Relaxed point defects in CdO2 (Pa-3)

Each is one defect in a periodic cell, named by the atoms that it adds and removes. Nearby atoms may have rearranged, and its site needn't be the most stable one. Unless it was free, the lattice is the bulk crystal's, which may come from another functional.

One Cd vacancy (Cd31O64, charge -2), relaxed in r2SCAN:
95
Lattice="10.6263 0 0 0 10.6263 0 0 0 10.6263" pbc="T T T"
Cd 2.608 2.599 -0.001
Cd 5.312 5.313 0
Cd 2.594 8.024 0.009
O 4.891 2.253 0.428
O 10.202 2.348 0.429
O 3.1 4.84 0.431
O 8.367 4.877 0.407
O 10.173 7.446 0.442
O 4.845 7.527 0.424
O 8.281 10.196 0.419
O 3.177 10.18 0.451
O 7.533 2.247 2.235
O 5.746 4.885 2.234
O 2.237 7.532 2.247
O 7.521 7.523 2.224
O 2.258 2.256 2.257
O 0.429 4.891 2.253
O 0.427 10.203 2.341
O 5.746 10.215 2.257
Cd 8.027 0.01 2.589
Cd 0 2.609 2.598
Cd 5.32 2.646 2.65
Cd 2.653 5.32 2.645
Cd 7.984 5.313 2.636
Cd 5.31 7.986 2.637
Cd 10.616 8.03 2.595
Cd 2.598 10.625 2.609
O 4.841 0.431 3.098
O 3.118 3.117 3.118
O 8.398 3.104 3.099
O 4.881 5.753 3.089
O 10.199 5.778 3.097
O 3.099 8.398 3.103
O 8.376 8.388 3.089
O 10.181 0.45 3.175
O 7.526 0.424 4.843
O 0.432 3.098 4.84
O 2.254 0.429 4.89
O 5.754 3.088 4.88
O 2.234 5.745 4.886
O 7.535 5.743 4.871
O 0.409 8.365 4.875
O 5.739 8.389 4.878
Cd 2.646 2.649 5.318
Cd 7.988 2.638 5.309
Cd 5.313 5.313 5.311
Cd 10.625 5.312 5.311
Cd 2.637 7.986 5.313
Cd 7.977 7.972 5.304
Cd 0.001 10.624 5.313
Cd 5.311 10.624 5.312
O 4.886 2.234 5.745
O 10.215 2.258 5.745
O 8.391 4.878 5.737
O 4.871 7.535 5.743
O 8.371 10.194 5.73
O 3.09 4.88 5.752
O 10.192 7.525 5.78
O 3.099 10.199 5.777
O 0.443 10.173 7.447
O 2.249 2.235 7.531
O 7.524 2.225 7.518
O 0.425 4.844 7.525
O 5.743 4.87 7.534
O 2.227 7.518 7.523
O 7.506 7.504 7.504
O 5.782 10.192 7.525
Cd 0.01 2.591 8.028
Cd 5.315 2.635 7.985
Cd 2.638 5.311 7.988
Cd 7.972 5.305 7.977
Cd 5.305 7.977 7.973
Cd 10.625 8.014 8.023
Cd 2.596 10.613 8.029
Cd 8.026 10.623 8.013
O 10.196 0.42 8.279
O 4.877 0.408 8.366
O 3.105 3.099 8.397
O 8.387 3.091 8.374
O 4.879 5.737 8.389
O 10.194 5.731 8.37
O 3.091 8.375 8.387
O 8.367 8.366 8.365
O 2.344 0.427 10.205
O 7.449 0.443 10.172
O 5.778 3.096 10.198
O 0.45 3.177 10.18
O 2.259 5.745 10.215
O 7.526 5.782 10.192
O 0.422 8.273 10.193
O 5.732 8.37 10.194
Cd 8.03 2.595 10.612
Cd 0 5.311 10.624
Cd 8.014 8.025 10.622
Cd 5.316 10.624 10.624

One O vacancy (Cd32O63, charge -2), relaxed in r2SCAN:
95
Lattice="10.6263 0 0 0 10.6263 0 0 0 10.6263" pbc="T T T"
Cd 0.03 0.03 0.031
Cd 5.308 0.032 0.015
Cd 7.982 2.664 0.046
Cd 0.012 5.309 0.032
Cd 5.29 5.311 0.013
Cd 7.97 7.982 0.018
Cd 2.656 7.983 0.051
Cd 2.643 2.647 0.256
O 4.946 2.266 0.38
O 10.191 2.255 0.443
O 3.059 4.94 0.371
O 8.394 4.913 0.419
O 4.9 7.556 0.409
O 10.193 7.557 0.435
O 3.085 10.191 0.442
O 8.421 10.2 0.425
O 5.757 4.884 2.237
O 7.541 7.535 2.238
O 5.816 10.129 2.194
O 7.485 2.26 2.257
O 0.379 4.947 2.263
O 2.258 7.483 2.26
O 0.442 10.187 2.252
Cd 2.647 0.254 2.644
Cd 0.252 2.643 2.648
Cd 7.979 0.047 2.656
O 2.666 2.666 2.667
Cd 5.075 2.674 2.672
Cd 2.671 5.074 2.676
Cd 7.966 5.275 2.664
Cd 0.045 7.98 2.665
Cd 5.276 7.969 2.654
O 4.94 0.373 3.06
O 10.188 0.439 3.086
O 8.461 3.063 3.067
O 4.878 5.76 3.073
O 10.129 5.818 3.13
O 8.406 8.413 3.084
O 3.063 8.464 3.064
O 2.262 0.38 4.95
O 7.554 0.408 4.903
O 0.373 3.056 4.941
O 5.756 3.068 4.88
O 7.527 5.748 4.896
O 2.235 5.755 4.883
O 0.42 8.391 4.913
O 5.754 8.39 4.886
Cd 2.675 2.671 5.073
Cd 0.031 0.012 5.309
Cd 5.309 0.011 5.29
Cd 7.966 2.655 5.277
Cd 0.012 5.291 5.309
Cd 5.294 5.293 5.294
Cd 2.664 7.965 5.274
Cd 7.977 7.967 5.304
O 4.879 2.235 5.762
O 10.128 2.192 5.819
O 3.073 4.878 5.757
O 8.394 4.885 5.756
O 4.894 7.53 5.752
O 10.188 7.522 5.772
O 3.13 10.128 5.816
O 8.429 10.175 5.757
O 7.536 2.236 7.541
O 2.263 2.256 7.484
O 5.744 4.897 7.529
O 2.246 7.533 7.531
O 7.542 7.542 7.543
O 5.771 10.188 7.519
O 0.407 4.901 7.553
O 0.436 10.189 7.552
Cd 2.664 0.047 7.982
Cd 7.982 0.017 7.969
Cd 0.049 2.655 7.982
Cd 5.274 2.665 7.968
Cd 2.653 5.275 7.969
Cd 7.965 5.304 7.98
Cd 0.022 7.968 7.98
Cd 5.298 7.98 7.97
O 4.913 0.42 8.396
O 10.202 0.424 8.422
O 8.411 3.084 8.408
O 4.884 5.76 8.397
O 10.176 5.76 8.431
O 3.074 8.415 8.419
O 8.405 8.406 8.405
O 3.06 3.066 8.465
O 5.819 3.13 10.128
O 2.191 5.817 10.133
O 2.25 0.444 10.193
O 7.553 0.435 10.193
O 0.443 3.085 10.186
O 7.518 5.773 10.191
O 0.426 8.419 10.197
O 5.759 8.427 10.177

One O vacancy (Cd32O63, charge -4), loosely relaxed in r2SCAN:
95
Lattice="10.6263 0 0 0 10.6263 0 0 0 10.6263" pbc="T T T"
Cd 0.05 0.095 0.048
Cd 7.978 2.671 0.043
Cd 2.57 7.826 0.049
Cd 5.285 10.57 0.007
Cd 2.708 2.742 0.153
O 4.977 2.166 0.402
O 8.397 4.909 0.413
O 4.878 7.574 0.408
O 10.207 2.263 0.541
O 10.063 7.648 0.539
O 3.037 10.221 0.517
O 8.411 10.21 0.459
O 3.24 4.77 0.57
O 5.798 4.821 2.247
O 0.38 4.901 2.245
O 7.554 7.54 2.221
O 5.789 10.18 2.209
O 7.487 2.261 2.253
O 2.228 7.499 2.272
O 0.414 10.245 2.259
Cd 5.067 2.681 2.603
Cd 2.676 5.142 2.6
Cd 5.297 7.943 2.632
Cd 7.966 0.035 2.662
Cd 2.64 0.185 2.739
Cd 0.247 2.644 2.72
O 2.658 2.651 2.678
Cd 7.978 5.288 2.655
Cd 0.024 8.005 2.686
O 3.093 8.45 3.042
O 4.94 0.422 3.076
O 10.147 0.498 3.071
O 8.458 3.061 3.07
O 4.911 5.701 3.064
O 10.156 5.768 3.112
O 8.395 8.411 3.098
O 2.084 0.517 4.783
O 5.736 3.06 4.782
O 2.281 5.725 4.809
O 5.886 8.289 4.779
O 7.561 0.417 4.906
O 0.349 3.152 4.924
O 7.535 5.734 4.863
O 0.438 8.371 4.91
Cd 2.611 2.559 5.172
Cd 0.095 0.009 5.342
Cd 7.966 2.656 5.282
Cd 5.272 5.224 5.275
Cd 0.033 5.374 5.314
Cd 2.745 8.152 5.263
Cd 5.351 10.606 5.332
Cd 8.04 7.952 5.358
O 5.043 7.371 5.594
O 4.878 2.247 5.702
O 3.024 4.787 5.723
O 8.391 4.863 5.719
O 8.478 10.21 5.744
O 10.149 2.253 5.777
O 10.233 7.541 5.836
O 3.827 9.636 6.339
O 2.304 7.599 7.426
O 2.248 2.231 7.527
O 7.552 2.23 7.535
O 0.309 4.825 7.469
O 5.682 4.86 7.507
O 7.473 7.598 7.557
O 0.442 10.131 7.622
Cd 5.127 8.196 7.735
O 5.99 10.326 7.701
Cd 7.828 5.334 7.936
Cd 2.712 10.621 7.862
Cd 5.287 2.649 7.961
Cd 0.032 2.672 7.988
Cd 8.122 10.618 8.024
Cd 2.603 5.34 8.063
Cd 0.196 7.754 8.211
O 9.962 5.623 8.261
O 4.877 5.819 8.329
O 10.265 0.464 8.444
O 3.071 3.104 8.426
O 8.394 3.095 8.419
O 8.472 8.348 8.389
O 5.008 0.497 8.482
O 3.012 8.364 8.506
O 1.525 6.304 9.609
O 5.713 8.403 10.109
O 2.295 0.529 10.226
O 7.554 0.464 10.238
O 0.441 3.074 10.247
O 5.795 3.072 10.175
O 7.464 5.734 10.211
O 0.27 8.573 10.349
Cd 5.209 5.311 10.607
Cd 10.624 5.344 10.614
Cd 7.908 7.99 10.587

One O vacancy (Cd32O63, charge -5, atomic moments summing to 0.6 μB), loosely relaxed in r2SCAN:
95
Lattice="10.6263 0 0 0 10.6263 0 0 0 10.6263" pbc="T T T"
Cd 7.973 2.673 0.043
Cd 10.62 5.333 0.007
Cd 5.274 10.586 0.01
Cd 0.066 0.106 0.058
Cd 2.576 7.802 0.055
Cd 2.692 2.74 0.189
O 4.985 2.187 0.393
O 8.387 4.918 0.408
O 4.889 7.585 0.398
O 10.181 2.267 0.513
O 3.224 4.802 0.544
O 10.058 7.654 0.545
O 3.036 10.189 0.49
O 8.418 10.212 0.453
O 5.808 4.832 2.243
O 7.556 7.539 2.223
O 5.814 10.146 2.189
O 7.484 2.263 2.256
O 0.364 4.927 2.262
O 2.233 7.487 2.278
O 0.402 10.23 2.265
Cd 5.043 2.684 2.624
Cd 2.682 5.109 2.61
Cd 5.291 7.941 2.628
Cd 7.969 0.041 2.661
Cd 2.635 0.213 2.721
Cd 0.274 2.638 2.697
O 2.658 2.656 2.664
Cd 7.977 5.283 2.659
Cd 0.03 8.006 2.693
O 3.087 8.46 3.04
O 4.955 0.395 3.059
O 10.138 0.487 3.078
O 8.463 3.059 3.069
O 4.92 5.717 3.057
O 10.131 5.801 3.134
O 8.393 8.412 3.1
O 2.098 0.504 4.796
O 5.765 3.054 4.809
O 2.283 5.76 4.834
O 5.89 8.29 4.776
O 7.564 0.405 4.914
O 0.338 3.132 4.931
O 7.529 5.735 4.87
O 0.43 8.362 4.923
Cd 2.628 2.572 5.13
Cd 0.105 0.008 5.34
Cd 7.972 2.65 5.283
Cd 5.254 5.214 5.266
Cd 0.047 5.361 5.312
Cd 2.743 8.159 5.264
Cd 5.335 10.616 5.313
Cd 8.043 7.947 5.356
O 5.05 7.371 5.591
O 4.895 2.249 5.725
O 8.397 4.864 5.715
O 8.488 10.197 5.747
O 10.134 2.239 5.795
O 3.016 4.819 5.753
O 10.226 7.529 5.849
O 3.838 9.628 6.35
O 2.311 7.593 7.427
O 2.257 2.23 7.512
O 7.554 2.224 7.538
O 0.302 4.827 7.474
O 5.68 4.867 7.501
O 7.474 7.598 7.558
O 0.441 10.118 7.62
Cd 5.123 8.196 7.736
O 5.998 10.326 7.686
Cd 7.818 5.33 7.928
Cd 2.712 10.619 7.859
Cd 0.037 2.667 7.985
Cd 5.283 2.654 7.964
Cd 8.13 10.62 8.026
Cd 2.609 5.333 8.08
Cd 0.198 7.753 8.212
O 9.951 5.623 8.267
O 4.88 5.831 8.33
O 10.269 0.455 8.449
O 3.064 3.095 8.436
O 8.393 3.101 8.413
O 8.472 8.349 8.39
O 5.017 0.494 8.475
O 3.007 8.361 8.516
O 1.496 6.317 9.601
O 5.72 8.417 10.098
O 2.304 0.501 10.195
O 7.551 0.46 10.238
O 0.426 3.071 10.223
O 5.811 3.084 10.155
O 7.457 5.75 10.206
O 0.268 8.576 10.355
Cd 5.209 5.314 10.608
Cd 7.905 8 10.593

One interstitial Cd atom (Cd33O64, charge +2), loosely relaxed in r2SCAN:
97
Lattice="10.6263 0 0 0 10.6263 0 0 0 10.6263" pbc="T T T"
Cd 5.321 0.011 0.007
Cd 0.009 5.325 0.006
Cd 5.322 5.324 0.006
Cd 7.826 7.823 0.048
Cd 2.739 7.954 0.015
O 4.922 2.23 0.462
O 10.157 2.451 0.465
O 8.413 4.874 0.451
O 3.106 4.977 0.465
O 4.925 7.544 0.456
O 10.14 7.511 0.463
O 3.136 10.181 0.502
O 8.196 10.184 0.487
Cd 0.774 0.78 0.762
O 2.167 2.168 2.162
O 7.563 2.223 2.218
O 0.463 4.924 2.226
O 5.745 4.896 2.227
O 2.221 7.564 2.219
O 5.772 10.192 2.23
O 7.551 7.547 2.261
O 0.462 10.163 2.435
Cd 7.953 0.02 2.739
Cd 5.332 2.691 2.671
Cd 2.674 5.335 2.687
Cd 7.956 5.321 2.674
Cd 0.002 7.912 2.687
Cd 5.332 7.968 2.685
Cd 10.592 2.821 2.825
Cd 2.823 10.595 2.816
O 3.033 3.037 3.031
O 4.971 0.469 3.103
O 10.181 0.506 3.133
O 8.379 3.102 3.102
O 4.884 5.749 3.097
O 10.186 5.725 3.101
O 3.104 8.383 3.096
O 8.427 8.431 3.08
O 2.228 0.465 4.917
O 7.542 0.459 4.926
O 5.747 3.101 4.882
O 2.228 5.747 4.891
O 7.547 5.761 4.895
O 0.455 8.415 4.869
O 5.752 8.417 4.896
O 0.466 3.107 4.972
Cd 0.009 0.012 5.321
Cd 5.323 0.01 5.32
Cd 2.689 2.675 5.331
Cd 7.966 2.687 5.33
Cd 0.008 5.325 5.321
Cd 5.323 5.325 5.321
Cd 2.677 7.958 5.316
Cd 7.953 7.969 5.31
O 4.893 2.231 5.743
O 3.099 4.886 5.743
O 8.417 4.9 5.748
O 10.179 7.544 5.67
O 3.105 10.187 5.715
O 8.419 10.182 5.724
O 10.189 2.234 5.772
O 4.897 7.549 5.757
O 7.545 2.263 7.548
O 0.457 4.926 7.54
O 5.759 4.898 7.544
O 2.264 7.552 7.542
O 0.465 10.142 7.508
O 5.676 10.179 7.538
O 2.222 2.221 7.561
O 7.611 7.611 7.609
Cd 7.826 0.051 7.827
Cd 0.05 7.831 7.82
Cd 2.69 0.004 7.901
Cd 0.018 2.737 7.95
Cd 5.318 2.677 7.955
Cd 2.685 5.333 7.964
Cd 7.966 5.312 7.95
Cd 5.312 7.955 7.963
O 10.185 0.485 8.209
O 4.873 0.454 8.41
O 3.099 3.106 8.378
O 8.427 3.083 8.424
O 10.18 5.727 8.414
O 4.898 5.753 8.413
O 3.082 8.429 8.425
O 8.478 8.48 8.478
Cd 9.878 9.874 9.88
O 7.506 0.468 10.139
O 2.447 0.467 10.154
O 0.506 3.138 10.178
O 5.721 3.105 10.183
O 7.539 5.675 10.176
O 2.231 5.777 10.188
O 0.489 8.199 10.177
O 5.725 8.419 10.178
Cd 7.906 2.692 10.625
Cd 2.825 2.831 10.589

One interstitial Cd atom (Cd33O64, charge -2), loosely relaxed in r2SCAN:
97
Lattice="10.6263 0 0 0 10.6263 0 0 0 10.6263" pbc="T T T"
Cd 7.663 2.612 0.029
Cd 10.434 5.509 0.017
Cd 2.73 8.037 0.027
Cd 8.06 8.024 0.068
Cd 3.578 1.338 0.166
Cd 5.68 10.289 0.224
O 9.924 2.302 0.446
O 3.032 5 0.391
O 4.961 7.356 0.452
O 10.277 7.673 0.491
O 8.572 10.165 0.526
O 8.359 4.913 0.581
O 5.479 1.867 0.656
O 3.533 9.872 0.773
O 2.242 2.237 2.045
O 5.715 4.848 2.242
O 0.428 4.904 2.191
O 0.491 10.194 2.226
O 2.197 7.5 2.268
O 7.555 7.582 2.299
O 7.637 2.246 2.366
O 5.907 10.103 2.536
Cd 0.011 2.67 2.586
Cd 8.08 0.036 2.742
Cd 5.372 2.586 2.678
Cd 2.631 5.314 2.659
Cd 7.939 5.321 2.715
Cd 0.011 7.976 2.72
Cd 5.274 7.953 2.651
Cd 2.728 10.474 2.71
O 3.079 3.08 2.955
O 10.295 0.454 3.101
O 4.836 5.744 3.052
O 10.208 5.739 3.097
O 4.942 0.357 3.243
O 8.504 3.133 3.191
O 3.077 8.246 3.208
O 8.433 8.401 3.187
O 0.456 3.09 4.806
O 2.107 5.76 4.85
O 2.242 0.416 4.852
O 7.563 0.396 4.941
O 5.729 3.076 4.877
O 7.539 5.717 4.915
O 0.411 8.377 4.923
O 5.72 8.393 4.9
Cd 2.688 2.662 5.177
Cd 5.269 5.337 5.209
Cd 7.975 2.658 5.325
Cd 0.016 10.603 5.319
Cd 10.542 5.255 5.369
Cd 7.925 7.916 5.398
Cd 2.629 7.97 5.384
Cd 5.338 10.614 5.417
O 10.238 2.197 5.649
O 3.022 4.889 5.646
O 4.866 2.232 5.758
O 10.175 7.499 5.763
O 4.842 7.552 5.763
O 8.436 10.131 5.756
O 3.072 10.216 5.78
O 8.348 4.877 5.851
O 2.228 2.34 7.345
O 5.581 5.034 7.332
O 7.537 2.08 7.418
O 0.43 10.101 7.495
O 0.414 4.833 7.608
O 7.521 7.408 7.599
O 2.159 7.606 7.561
O 5.693 10.166 7.616
Cd 2.617 5.406 7.85
Cd 0.027 2.496 7.905
Cd 2.607 0.086 7.993
Cd 5.322 2.679 7.971
Cd 10.546 7.93 8.002
Cd 5.302 7.951 7.974
Cd 7.939 10.566 7.96
O 8.508 2.851 8.245
Cd 7.75 5.039 8.194
O 10.135 0.307 8.316
O 3.061 3.184 8.252
O 4.752 5.807 8.293
O 10.1 5.707 8.378
O 8.348 8.349 8.418
O 3.05 8.47 8.387
O 4.86 0.421 8.503
O 6.312 3.746 9.483
O 1.757 1.15 9.761
O 10.44 3.295 10.097
O 7.713 0.309 10.203
O 2.134 5.868 10.165
O 5.824 8.178 10.188
O 0.486 8.474 10.183
Cd 1.943 3.292 10.269
O 7.672 5.909 10.339
Cd 0.07 0.099 10.605
Cd 5.359 5.219 10.583

One interstitial Cd atom (Cd33O64, charge -4), loosely relaxed in r2SCAN:
97
Lattice="10.6263 0 0 0 10.6263 0 0 0 10.6263" pbc="T T T"
Cd 0.073 0.114 0.008
Cd 7.651 2.61 0.013
Cd 10.417 5.473 0.146
Cd 2.746 8.033 0.052
Cd 8.077 8.05 0.083
O 3.246 5.071 0.249
Cd 5.598 10.354 0.193
Cd 3.45 1.423 0.346
O 9.844 2.263 0.334
O 5.017 7.406 0.432
O 10.297 7.676 0.478
O 8.552 10.192 0.508
O 5.435 1.928 0.64
O 8.295 4.935 0.595
O 3.47 9.898 0.778
O 0.985 4.29 1.477
O 2.333 1.997 2.316
O 7.614 2.24 2.347
O 5.778 4.893 2.274
O 2.209 7.493 2.289
O 7.527 7.642 2.291
O 0.45 10.133 2.253
O 5.899 10.117 2.506
Cd 0.026 2.738 2.553
Cd 2.528 5.249 2.572
Cd 5.279 7.952 2.644
Cd 8.08 0.063 2.728
Cd 5.385 2.624 2.689
Cd 8.033 5.386 2.779
Cd 10.59 7.869 2.77
Cd 2.706 10.387 2.786
O 4.783 5.731 3.02
O 10.301 0.483 3.085
O 3.154 3.004 3.051
O 4.946 0.369 3.235
O 8.497 3.11 3.171
O 10.097 5.834 3.227
O 3.106 8.202 3.241
O 8.371 8.48 3.192
O 0.441 3.078 4.819
O 2.148 5.736 4.821
O 2.253 0.382 4.938
O 7.55 0.399 4.931
O 5.719 3.069 4.897
O 5.726 8.397 4.9
O 7.457 5.714 4.988
O 0.428 8.421 4.969
Cd 2.665 2.657 5.203
Cd 5.215 5.334 5.178
Cd 7.972 2.672 5.306
Cd 10.517 5.313 5.282
Cd 0.005 10.614 5.313
Cd 2.618 7.937 5.412
Cd 7.952 7.894 5.377
Cd 5.331 10.619 5.411
O 10.215 2.183 5.653
O 3.023 4.886 5.683
O 8.422 10.131 5.743
O 4.859 2.225 5.778
O 4.846 7.561 5.766
O 10.189 7.581 5.842
O 8.305 4.872 5.882
O 3.089 10.183 5.86
O 5.598 5.036 7.301
O 7.43 2.047 7.357
O 2.243 2.33 7.371
O 0.441 10.108 7.508
O 0.383 4.876 7.551
O 7.537 7.425 7.595
O 2.174 7.626 7.587
O 5.685 10.168 7.614
Cd 0.03 2.502 7.877
Cd 2.603 5.401 7.871
Cd 7.936 10.58 7.947
Cd 5.272 2.708 7.998
Cd 5.315 7.945 7.972
Cd 2.608 0.096 8.075
Cd 10.56 7.924 8.057
O 8.457 2.786 8.154
Cd 7.793 5.03 8.171
O 10.128 0.302 8.324
O 3.031 3.185 8.308
O 4.77 5.809 8.263
O 10.115 5.707 8.427
O 8.349 8.373 8.419
O 3.075 8.487 8.403
O 4.873 0.424 8.516
O 6.369 3.776 9.448
O 1.734 1.191 9.799
O 10.263 3.263 9.939
O 2.272 5.919 10.096
O 7.671 0.306 10.187
O 5.857 8.252 10.17
O 0.504 8.506 10.189
Cd 1.838 3.382 10.326
O 7.699 5.944 10.297
Cd 5.444 5.259 10.59

One interstitial Cd atom (Cd33O64, charge +1, atomic moments summing to 0.7 μB), relaxed in r2SCAN:
97
Lattice="10.6263 0 0 0 10.6263 0 0 0 10.6263" pbc="T T T"
Cd 5.319 0.008 0.006
Cd 0.009 5.32 0.005
Cd 5.322 5.324 0.006
Cd 7.818 7.839 0.018
Cd 2.681 7.982 0.022
O 8.396 4.875 0.433
O 8.08 10.135 0.441
O 4.963 2.245 0.465
O 10.205 2.569 0.51
O 3.121 4.964 0.477
O 4.88 7.534 0.454
O 10.102 7.471 0.477
O 3.174 10.167 0.544
Cd 0.749 0.752 0.744
O 2.193 2.195 2.191
O 7.576 2.24 2.217
O 5.749 4.906 2.232
O 0.467 4.965 2.241
O 7.536 7.543 2.249
O 2.219 7.577 2.236
O 5.771 10.211 2.247
O 0.511 10.208 2.561
Cd 7.98 0.027 2.678
Cd 5.345 2.698 2.678
Cd 2.678 5.347 2.694
Cd 7.97 5.325 2.658
Cd 5.322 7.985 2.669
Cd 10.622 7.969 2.663
Cd 2.808 0 2.827
Cd 10.624 2.832 2.806
O 4.961 0.482 3.118
O 3.061 3.065 3.06
O 8.391 3.116 3.105
O 4.888 5.761 3.1
O 10.187 5.77 3.111
O 3.106 8.394 3.111
O 8.409 8.431 3.068
O 10.165 0.549 3.172
O 7.532 0.458 4.879
O 5.759 3.104 4.886
O 2.234 5.751 4.902
O 7.541 5.758 4.884
O 0.437 8.398 4.871
O 5.742 8.41 4.891
O 2.242 0.469 4.961
O 0.48 3.121 4.959
Cd 0.007 0.01 5.317
Cd 5.322 0.011 5.32
Cd 2.697 2.681 5.342
Cd 7.982 2.674 5.321
Cd 0.008 5.325 5.319
Cd 5.321 5.321 5.319
Cd 2.659 7.971 5.321
Cd 7.951 7.968 5.297
O 4.904 2.237 5.747
O 8.41 4.896 5.739
O 10.166 7.529 5.682
O 8.402 10.178 5.682
O 10.209 2.252 5.769
O 3.103 4.89 5.756
O 4.887 7.544 5.754
O 3.112 10.189 5.765
O 7.542 2.252 7.533
O 0.456 4.882 7.529
O 5.756 4.888 7.539
O 2.252 7.536 7.539
O 0.479 10.105 7.466
O 5.685 10.167 7.523
O 2.239 2.221 7.573
O 7.583 7.583 7.58
Cd 7.837 0.022 7.817
Cd 0.02 7.821 7.833
Cd 7.967 5.3 7.947
Cd 0.024 2.681 7.978
Cd 5.324 2.66 7.966
Cd 2.671 5.325 7.98
Cd 5.299 7.952 7.965
Cd 2.665 10.624 7.965
O 10.134 0.444 8.08
O 4.874 0.437 8.393
O 3.114 3.109 8.39
O 8.428 3.072 8.407
O 4.894 5.743 8.406
O 10.176 5.687 8.398
O 3.07 8.412 8.425
O 8.451 8.454 8.45
Cd 9.904 9.906 9.905
O 7.469 0.481 10.1
O 0.443 8.08 10.13
O 2.566 0.514 10.202
O 5.767 3.114 10.185
O 0.548 3.176 10.163
O 7.525 5.686 10.163
O 2.249 5.773 10.207
O 5.686 8.402 10.173
Cd 7.968 2.665 10.62
Cd 2.83 2.811 10.623

One interstitial Cd atom (Cd33O64, charge -3, atomic moments summing to 0.7 μB), loosely relaxed in r2SCAN:
97
Lattice="10.6263 0 0 0 10.6263 0 0 0 10.6263" pbc="T T T"
Cd 7.658 2.612 0.029
Cd 10.46 5.487 0.025
Cd 2.737 8.079 0.03
Cd 8.06 8.018 0.068
Cd 3.567 1.374 0.208
Cd 5.672 10.311 0.2
O 3.028 5.084 0.384
O 4.971 7.364 0.436
O 9.893 2.295 0.452
O 10.271 7.659 0.497
O 8.587 10.151 0.524
O 8.363 4.927 0.578
O 5.529 1.85 0.666
O 3.539 9.893 0.78
O 2.27 2.211 2.129
O 0.41 4.925 2.22
O 5.718 4.864 2.247
O 0.484 10.192 2.239
O 2.197 7.52 2.276
O 7.553 7.588 2.3
O 7.658 2.266 2.387
O 5.918 10.1 2.53
Cd 0.041 2.673 2.568
Cd 2.627 5.314 2.642
Cd 5.262 7.964 2.63
Cd 8.078 0.048 2.73
Cd 5.38 2.589 2.664
Cd 7.937 5.327 2.712
Cd 0.007 7.982 2.725
Cd 2.732 10.491 2.714
O 3.115 3.094 3.002
O 10.287 0.46 3.109
O 4.833 5.759 3.057
O 10.182 5.768 3.135
O 4.96 0.359 3.241
O 8.534 3.149 3.21
O 3.074 8.265 3.22
O 8.427 8.411 3.188
O 0.449 3.083 4.813
O 2.099 5.764 4.84
O 2.245 0.404 4.868
O 7.565 0.396 4.935
O 5.742 3.074 4.867
O 7.527 5.717 4.915
O 0.407 8.375 4.929
O 5.718 8.389 4.888
Cd 2.694 2.666 5.172
Cd 5.254 5.329 5.203
Cd 7.98 2.658 5.33
Cd 0.018 10.609 5.317
Cd 10.541 5.246 5.38
Cd 7.918 7.915 5.392
Cd 2.625 7.963 5.388
Cd 5.339 10.616 5.41
O 3.013 4.904 5.648
O 10.235 2.198 5.671
O 8.438 10.126 5.743
O 4.881 2.235 5.756
O 4.842 7.55 5.755
O 10.167 7.499 5.769
O 3.078 10.204 5.793
O 8.34 4.88 5.85
O 2.216 2.314 7.297
O 5.583 5.027 7.318
O 7.522 2.07 7.41
O 0.429 10.074 7.479
O 0.392 4.828 7.607
O 7.523 7.397 7.592
O 2.159 7.585 7.554
O 5.717 10.133 7.582
Cd 0.049 2.466 7.943
Cd 2.605 5.38 7.87
Cd 7.933 10.561 7.95
Cd 2.618 0.083 8.012
Cd 5.301 2.664 8.003
Cd 5.3 7.938 7.969
Cd 10.549 7.914 8.009
O 8.508 2.833 8.229
O 3.049 3.163 8.2
Cd 7.752 5.034 8.197
O 10.122 0.272 8.297
O 4.752 5.803 8.276
O 10.081 5.706 8.384
O 8.345 8.34 8.411
O 3.05 8.458 8.375
O 4.885 0.387 8.489
O 6.333 3.764 9.468
O 1.74 1.121 9.742
O 10.397 3.285 10.093
O 7.734 0.295 10.193
O 2.129 5.947 10.151
O 5.833 8.189 10.173
O 0.475 8.465 10.187
Cd 1.934 3.306 10.266
O 7.655 5.915 10.345
Cd 0.084 0.102 10.605
Cd 5.331 5.205 10.58
